Relaxed structures from a DFT study of the gas-phase reaction MoOCl4 + B(OH)(OSiH3)2 → MoO(OB(OSiH3)2)Cl3 + HCl; second reactant: a molecular model of boron's hydroxyl, surface modeled: silica

They can include metastable forms and fragments. Learned potentials proposed many of the starting structures.

A free molecule (1 B, 3 Cl, 6 H, 1 Mo, 4 O and 2 Si atoms, singlet), relaxed in ωB97X-D3(BJ):
17
pbc="F F F"
Mo 0.021 -2.02 1.338
Cl -0.037 -3.886 0.036
Cl 2.278 -1.942 0.885
Cl -2.258 -1.9 1.029
O 0.066 -2.549 2.88
O 0.042 -0.141 1.431
B 0.007 0.393 0.144
O 0.014 1.712 -0.115
Si 0.066 3.017 0.927
H 0.061 4.224 0.072
H 1.307 2.952 1.734
H -1.127 2.991 1.805
O -0.035 -0.579 -0.824
Si -0.09 -0.564 -2.495
H 1.115 0.128 -3.007
H -0.112 -1.98 -2.913
H -1.316 0.144 -2.926

The reactants' complex (1 B, 4 Cl, 7 H, 1 Mo, 4 O and 2 Si atoms, singlet), relaxed in ωB97X-D3(BJ):
19
pbc="F F F"
Mo -2.828 -0.963 0.647
Cl -2.274 1.033 1.611
Cl -2.344 -1.977 2.648
Cl -2.596 -3.038 -0.316
Cl -2.537 -0.046 -1.418
O -4.45 -0.887 0.759
O -0.399 -1.133 0.504
H -0.146 -2.041 0.72
B 0.684 -0.421 -0.009
O 1.86 -1.1 -0.125
Si 3.295 -0.485 -0.703
H 4.296 -1.568 -0.574
H 3.139 -0.09 -2.123
H 3.701 0.69 0.107
O 0.564 0.865 -0.375
Si 0.091 2.441 -0.337
H 1.03 3.176 -1.219
H -1.289 2.592 -0.846
H 0.206 2.952 1.048
